Relaxed structures from a DFT study of a stack of amorphous HfO2 on amorphous In3GaZn2O8

They can include metastable forms and reference structures, such as a clean host or a free molecule. Learned potentials proposed many of the starting structures, and made any amorphous part.

A periodic cell (Ga10Hf40In30O160Zn20), relaxed in r2SCAN:
260
Lattice="11 0 0 0 11 0 0 0 26.6804" pbc="T T T"
O 4.346 5.739 0.327
In 1.723 9.249 0.265
O 5.063 0.009 0.513
Ga 0.838 4.082 0.744
O 3.474 8.259 0.723
O 10.507 5.391 0.912
In 9.624 1.834 0.953
Zn 5.066 1.875 1.083
O 0.401 7.784 1.127
O 7.003 5.296 1.428
Zn 6.901 7.385 1.423
O 7.413 9.656 1.478
O 8.849 7.339 1.581
In 9.609 9.387 1.794
O 0.581 2.611 1.914
O 0.696 10.213 1.901
In 1.879 0.953 1.984
O 1.94 5.051 1.982
In 4.862 9.505 1.957
In 3.656 6.505 2.109
Zn 7.216 0.418 2.278
In 8.881 5.261 2.342
O 3.568 2.159 2.416
Ga 0.729 6.453 2.407
O 9.229 0.405 2.479
O 6.425 2.274 2.508
Zn 5.924 4.117 2.461
O 9.139 3.196 2.763
O 5.383 7.607 2.758
O 3.125 10.409 2.93
Zn 3.024 3.798 3.295
O 2.112 7.339 3.294
O 4.596 5.019 3.468
O 5.78 10.709 3.539
O 10.503 5.92 3.667
In 1.531 9.249 3.703
Zn 4.239 0.857 3.829
O 10.257 9.085 3.888
Zn 7.745 2.436 3.972
In 10.989 3.382 3.985
O 7.883 5.62 4.239
O 0.684 1.274 4.259
In 9.939 0.124 4.515
In 5.764 6.58 4.664
In 9.233 7.373 4.674
O 1.852 3.943 4.789
O 8 0.692 4.946
O 7.278 8.097 4.873
In 6.633 9.946 5.322
O 3.49 1.348 5.481
O 9.783 3.654 5.64
O 7.041 3.098 5.681
O 3.832 6.915 5.672
O 1.842 9.302 5.758
Ga 8.078 4.652 5.859
In 1.531 1.165 6.227
In 2.603 5.267 6.215
O 4.736 9.714 6.327
O 6.308 5.514 6.367
O 10.653 0.042 6.518
Ga 3.349 8.471 6.523
O 9.893 7.939 6.555
Ga 4.249 0.418 6.896
Zn 5.488 3.594 6.873
In 7.62 1.431 6.964
Zn 0.313 9.173 6.977
O 7.453 10.356 7.207
O 5.556 1.576 7.414
O 8.814 5.316 7.449
O 3.814 4.239 7.503
O 1.004 5.537 7.464
In 10.571 3.981 7.666
O 2.722 0.305 7.893
O 0.847 2.262 7.919
Ga 9.139 7.055 7.942
O 9.072 2.328 8.085
Zn 6.353 6.067 8.177
O 2.837 8.095 8.261
In 10.309 0.58 8.563
O 6.327 4.083 8.803
O 7.53 7.558 8.751
O 0.491 9.762 8.858
Zn 1.464 6.725 8.966
In 7.019 9.678 9.097
O 10.41 7.022 9.284
Zn 5.408 1.31 9.423
Zn 2.126 1.941 9.351
In 2.633 9.8 9.515
In 4.304 4.464 9.558
O 4.963 10.378 9.594
O 7.278 1.198 9.703
O 9.048 10.028 9.731
In 8.01 3.357 9.754
O 10.041 4.242 9.797
O 5.265 6.433 9.825
O 3.979 2.444 9.885
O 2.639 5.648 10.232
Ga 10.508 8.798 10.255
O 10.427 1.202 10.518
O 2.308 0.456 10.735
O 1.338 8.02 10.704
Ga 9.798 5.907 10.779
In 7.004 7.064 11.004
In 3.749 7.2 11.101
O 1.648 2.963 11.19
O 8.001 5.259 11.166
O 6.643 9.095 11.172
In 8.525 0.562 11.252
O 9.163 7.661 11.332
In 10.6 3.033 11.591
O 3.54 9.159 11.604
Ga 5.145 10.13 11.568
Zn 0.762 0.387 11.847
O 8.489 2.691 11.769
In 3.556 1.922 11.931
O 4.054 4.079 12.087
In 2.026 4.792 12.109
O 10.804 9.693 12.074
O 5.431 0.893 12.23
O 10.865 5.242 12.179
O 5.387 6.77 12.539
In 1.347 8.353 12.786
Zn 8.051 4.215 12.903
O 8.073 10.701 13.049
In 9.131 8.796 13.102
O 10.814 1.509 13.154
O 2.581 6.594 13.191
Ga 4.981 5.107 13.26
O 2.605 0.996 13.569
O 5.21 9.858 13.679
O 6.397 4.103 13.797
O 10.713 7.51 13.877
O 1.226 3.931 13.961
Zn 5.869 8.048 13.987
O 7.721 7.697 14.067
Hf 6.36 0.427 14.22
Zn 3.381 10.371 14.336
O 9.2 4.598 14.413
Hf 10.976 5.596 14.381
Zn 9.774 0.719 14.677
Hf 1.179 2.034 14.691
O 2.241 8.775 14.678
O 4.313 5.301 14.998
O 5.198 1.937 15.092
Hf 3.138 6.994 15.348
O 8.075 0.449 15.402
O 0.478 10.944 15.38
Zn 8.287 6.717 15.568
O 10.428 2.427 15.668
O 4.898 7.981 15.676
Hf 5.815 3.905 15.771
O 1.488 5.919 15.839
O 2.459 2.383 16.229
O 5.854 10.77 16.181
O 10 5.962 16.259
O 3.114 10.727 16.29
O 7.48 2.815 16.382
Hf 9.255 3.87 16.431
O 6.942 5.462 16.382
Hf 1.363 9.744 16.668
Hf 4.339 1.213 16.848
O 7.645 7.954 17.046
Hf 5.815 8.944 17.204
Hf 7.789 0.929 17.326
O 4.652 3.417 17.346
O 2.509 7.835 17.292
O 10.804 8.299 17.375
O 0.141 4.119 17.593
Hf 0.649 6.428 17.662
O 9.483 10.695 17.662
Hf 2.024 3.325 17.913
O 8.626 4.658 18.216
O 5.943 1.284 18.317
O 9.241 2.089 18.251
Hf 7.076 6.03 18.349
Hf 9.044 8.818 18.334
O 5.308 7.397 18.43
O 4.492 9.911 18.528
O 7.228 10.037 18.526
O 1.292 10.678 18.473
O 3.362 1.886 18.677
O 2.19 5.192 18.721
O 0.895 2.144 19.125
Hf 10.486 0.572 19.232
O 5.979 4.825 19.349
Hf 5.238 3.007 19.441
Hf 10.052 3.687 19.433
Hf 3.597 8.155 19.358
O 10.68 5.879 19.505
O 8.346 7.199 19.491
O 1.482 7.725 19.739
O 10.012 9.492 20
Hf 5.907 10.711 20.041
Hf 2.503 0.675 20.089
O 6.828 2.443 20.504
Hf 1.528 5.786 20.642
O 4.519 1.046 20.729
O 9.826 1.949 20.709
O 8.717 4.508 20.735
O 3.623 6.593 20.658
O 2.722 9.709 20.732
O 5.095 9.051 20.917
O 0.639 0.188 21.007
O 0.489 3.999 21.039
O 4.28 3.696 21.135
Hf 9.296 6.355 21.14
Hf 0.704 9.079 21.193
O 7.341 10.674 21.391
O 2.299 1.929 21.715
O 0.102 6.986 21.885
Hf 7.492 3.484 21.994
Hf 0.317 2.149 22.083
O 8.031 7.619 22.093
Hf 4.399 5.497 22.209
O 6.413 5.204 22.383
O 2.262 5.64 22.537
Hf 4.15 2.153 22.648
Hf 3.911 9.135 22.588
Hf 8.209 9.533 22.668
O 1.965 8.566 22.822
O 10.224 9.405 22.799
O 4.192 0.035 23.114
O 8.86 5.372 23.086
O 6.19 2.361 23.254
O 8.9 2.613 23.279
O 4.805 7.367 23.276
O 4.037 4.058 23.621
O 0.606 0.674 23.727
O 0.438 3.253 23.816
Hf 7.261 6.59 23.803
Hf 1.353 6.869 23.827
O 7.273 8.652 24.268
O 8.617 10.923 24.257
Hf 9.727 4.207 24.543
O 3.215 1.84 24.558
Hf 7.525 1.707 24.68
Hf 10.51 10.251 24.694
O 6.133 0.19 24.922
O 10.933 5.909 24.907
O 3.748 9.199 24.858
O 5.76 5.79 25
O 2.804 6.303 25.054
O 0.585 8.504 25.242
Hf 4.126 0.121 25.259
Hf 1.176 1.895 25.27
O 8.05 3.51 25.495
O 8.403 6.268 25.495
Hf 3.866 4.311 25.593
Hf 4.489 7.38 25.59
Hf 7.281 9.893 26.079
O 10.843 0.57 26.204
O 10.603 3.125 26.2
O 9.289 9.151 26.22
O 5.299 3.141 26.347
O 2.175 3.509 26.285
Zn 6.763 4.685 26.305
Hf 10.03 7.112 26.355
O 2.384 0.31 26.507
O 7.928 0.963 26.643
O 6.042 8.29 26.56

A periodic cell (Ga10Hf40In30O160Zn20), relaxed in HSE06:
260
Lattice="11 0 0 0 11 0 0 0 26.6804" pbc="T T T"
O 4.341 5.784 0.325
In 1.718 9.244 0.265
O 5.043 0.034 0.532
O 3.478 8.291 0.717
Ga 0.832 4.078 0.754
O 10.508 5.396 0.919
In 9.641 1.826 0.956
Zn 5.066 1.891 1.11
O 0.408 7.787 1.117
O 7.032 5.312 1.428
Zn 6.902 7.399 1.421
O 7.428 9.675 1.469
O 8.856 7.359 1.566
In 9.609 9.402 1.792
In 1.903 0.945 1.929
O 0.602 2.59 1.913
O 0.696 10.217 1.896
O 1.94 5.069 1.966
In 4.85 9.525 1.959
In 3.659 6.532 2.104
Zn 7.213 0.418 2.301
O 3.559 2.157 2.437
Zn 5.939 4.138 2.444
In 8.898 5.276 2.354
Ga 0.732 6.463 2.402
O 9.232 0.416 2.483
O 6.447 2.292 2.514
O 9.174 3.215 2.773
O 5.377 7.632 2.757
O 3.108 10.412 2.922
Zn 3.023 3.824 3.271
O 2.116 7.366 3.263
O 4.604 5.044 3.442
O 5.762 10.712 3.549
O 10.49 5.984 3.656
In 1.52 9.257 3.692
Zn 4.201 0.847 3.851
O 10.245 9.105 3.884
Zn 7.767 2.446 3.974
In 0.002 3.351 4.005
O 7.891 5.633 4.242
O 0.648 1.284 4.315
In 9.927 0.122 4.526
In 5.754 6.587 4.663
In 9.22 7.396 4.669
O 1.846 3.997 4.756
O 7.995 0.683 4.945
O 7.263 8.105 4.868
In 6.613 9.943 5.324
O 3.452 1.313 5.51
O 9.798 3.68 5.64
O 7.061 3.101 5.686
O 3.814 6.909 5.672
O 1.824 9.299 5.741
Ga 8.086 4.659 5.854
In 2.592 5.261 6.221
In 1.511 1.103 6.258
O 4.72 9.708 6.321
O 6.311 5.521 6.351
O 10.629 0.015 6.532
Ga 3.33 8.47 6.512
O 9.885 7.909 6.552
Ga 4.241 0.403 6.918
Zn 5.502 3.598 6.877
In 7.61 1.427 6.955
Zn 0.298 9.156 6.979
O 7.418 10.363 7.205
O 5.551 1.573 7.4
O 3.829 4.264 7.494
O 8.806 5.297 7.456
O 1.011 5.497 7.484
In 10.566 3.958 7.665
O 2.719 0.273 7.915
O 0.837 2.234 7.92
Ga 9.141 7.029 7.943
O 9.068 2.301 8.069
Zn 6.356 6.051 8.172
O 2.801 8.102 8.243
In 10.289 0.566 8.57
O 7.531 7.546 8.739
O 6.327 4.08 8.809
O 0.464 9.752 8.866
Zn 1.466 6.708 8.977
In 7.022 9.651 9.088
O 10.403 7.007 9.289
Zn 5.416 1.318 9.417
Zn 2.122 1.918 9.359
In 4.298 4.46 9.542
In 2.603 9.772 9.529
O 5.01 10.385 9.573
O 7.284 1.252 9.726
In 8.014 3.352 9.748
O 9.025 10.033 9.736
O 10.027 4.224 9.79
O 5.26 6.413 9.83
O 3.977 2.45 9.886
O 2.652 5.644 10.248
Ga 10.492 8.789 10.259
O 10.415 1.187 10.521
O 2.308 0.435 10.741
O 1.318 8.024 10.71
Ga 9.792 5.892 10.778
In 6.995 7.042 10.986
In 3.767 7.169 11.135
O 1.641 2.952 11.185
O 8.001 5.258 11.165
O 6.635 9.059 11.157
In 8.512 0.574 11.25
O 9.155 7.651 11.324
O 3.565 9.136 11.536
Ga 5.155 10.12 11.537
In 10.602 3.017 11.58
Zn 0.749 0.373 11.847
O 8.507 2.697 11.768
In 3.555 1.91 11.921
O 4.036 4.057 12.111
In 2.025 4.771 12.106
O 10.793 9.676 12.083
O 5.417 0.874 12.22
O 10.867 5.221 12.166
O 5.399 6.74 12.545
In 1.313 8.312 12.783
Zn 8.04 4.202 12.905
O 8.054 10.691 13.025
In 9.113 8.788 13.08
O 10.825 1.509 13.158
O 2.592 6.585 13.165
Ga 4.967 5.088 13.273
O 2.618 1.004 13.565
O 5.202 9.852 13.671
O 6.387 4.091 13.802
O 10.691 7.482 13.857
O 1.23 3.928 13.952
Zn 5.867 8.044 13.979
O 7.726 7.739 14.101
Hf 6.359 0.413 14.21
Zn 3.372 10.365 14.331
O 9.192 4.592 14.417
Hf 10.968 5.573 14.37
O 2.232 8.766 14.646
Zn 9.79 0.734 14.701
Hf 1.193 2.029 14.685
O 4.316 5.301 15.009
O 5.212 1.925 15.099
Hf 3.13 6.998 15.344
O 8.075 0.458 15.388
O 0.495 10.953 15.395
Zn 8.289 6.72 15.576
O 10.446 2.443 15.664
O 4.891 7.977 15.674
Hf 5.822 3.9 15.775
O 1.482 5.913 15.817
O 2.464 2.377 16.233
O 5.867 10.767 16.186
O 10.007 5.952 16.251
O 3.123 10.718 16.289
O 7.485 2.812 16.391
Hf 9.257 3.866 16.437
O 6.952 5.453 16.389
Hf 1.374 9.742 16.679
Hf 4.344 1.214 16.848
O 7.642 7.942 17.068
Hf 5.812 8.937 17.201
Hf 7.785 0.923 17.317
O 4.664 3.395 17.344
O 2.481 7.831 17.258
O 10.796 8.295 17.384
O 0.142 4.12 17.598
Hf 0.647 6.421 17.64
O 9.47 10.695 17.671
Hf 2.021 3.322 17.911
O 9.249 2.089 18.244
O 8.639 4.665 18.218
O 5.946 1.275 18.326
Hf 9.043 8.818 18.346
Hf 7.084 6.027 18.353
O 5.312 7.397 18.434
O 4.498 9.901 18.528
O 7.222 10.03 18.524
O 1.29 10.682 18.475
O 3.366 1.894 18.681
O 2.185 5.191 18.709
O 0.901 2.145 19.126
Hf 10.488 0.578 19.229
O 5.982 4.814 19.33
Hf 5.244 3.001 19.449
Hf 10.056 3.69 19.434
Hf 3.629 8.156 19.402
O 10.693 5.892 19.506
O 8.352 7.198 19.501
O 1.518 7.736 19.758
O 10.022 9.501 19.999
Hf 5.898 10.703 20.032
Hf 2.5 0.688 20.092
O 6.828 2.448 20.517
Hf 1.537 5.794 20.634
O 4.518 1.043 20.728
O 9.836 1.956 20.703
O 8.72 4.511 20.733
O 3.635 6.566 20.659
O 2.721 9.729 20.748
O 5.071 9.035 20.909
O 0.64 0.2 21.003
O 0.491 4.006 21.033
Hf 9.309 6.352 21.139
O 4.304 3.695 21.154
Hf 0.712 9.088 21.193
O 7.321 10.64 21.387
O 2.305 1.936 21.72
O 0.114 6.993 21.882
Hf 7.491 3.497 21.999
Hf 0.323 2.16 22.078
O 8.052 7.615 22.103
Hf 4.397 5.498 22.233
O 6.415 5.218 22.392
O 2.262 5.645 22.535
Hf 3.906 9.15 22.602
Hf 4.158 2.156 22.656
Hf 8.217 9.529 22.666
O 1.968 8.572 22.825
O 10.232 9.411 22.799
O 4.211 0.045 23.124
O 8.863 5.367 23.078
O 6.197 2.367 23.262
O 8.897 2.624 23.279
O 4.798 7.381 23.274
O 4.04 4.056 23.64
O 0.602 0.688 23.721
O 0.426 3.259 23.817
Hf 7.274 6.591 23.802
Hf 1.355 6.875 23.822
O 8.623 10.918 24.249
O 7.29 8.651 24.266
O 3.213 1.834 24.564
Hf 9.72 4.223 24.553
Hf 7.542 1.708 24.674
Hf 10.52 10.258 24.689
O 3.755 9.214 24.849
O 6.143 0.201 24.945
O 10.941 5.92 24.909
O 5.765 5.814 25.003
O 2.816 6.317 25.044
O 0.596 8.516 25.241
Hf 4.133 0.129 25.268
Hf 1.172 1.912 25.258
O 8.039 3.514 25.483
O 8.425 6.251 25.482
Hf 3.851 4.348 25.606
Hf 4.497 7.403 25.589
Hf 7.306 9.901 26.075
O 10.853 0.582 26.192
O 10.596 3.13 26.209
O 9.307 9.159 26.217
O 2.164 3.522 26.279
Zn 6.762 4.693 26.307
O 5.267 3.2 26.409
Hf 10.033 7.118 26.363
O 2.381 0.299 26.506
O 7.96 0.97 26.628
O 6.05 8.314 26.555
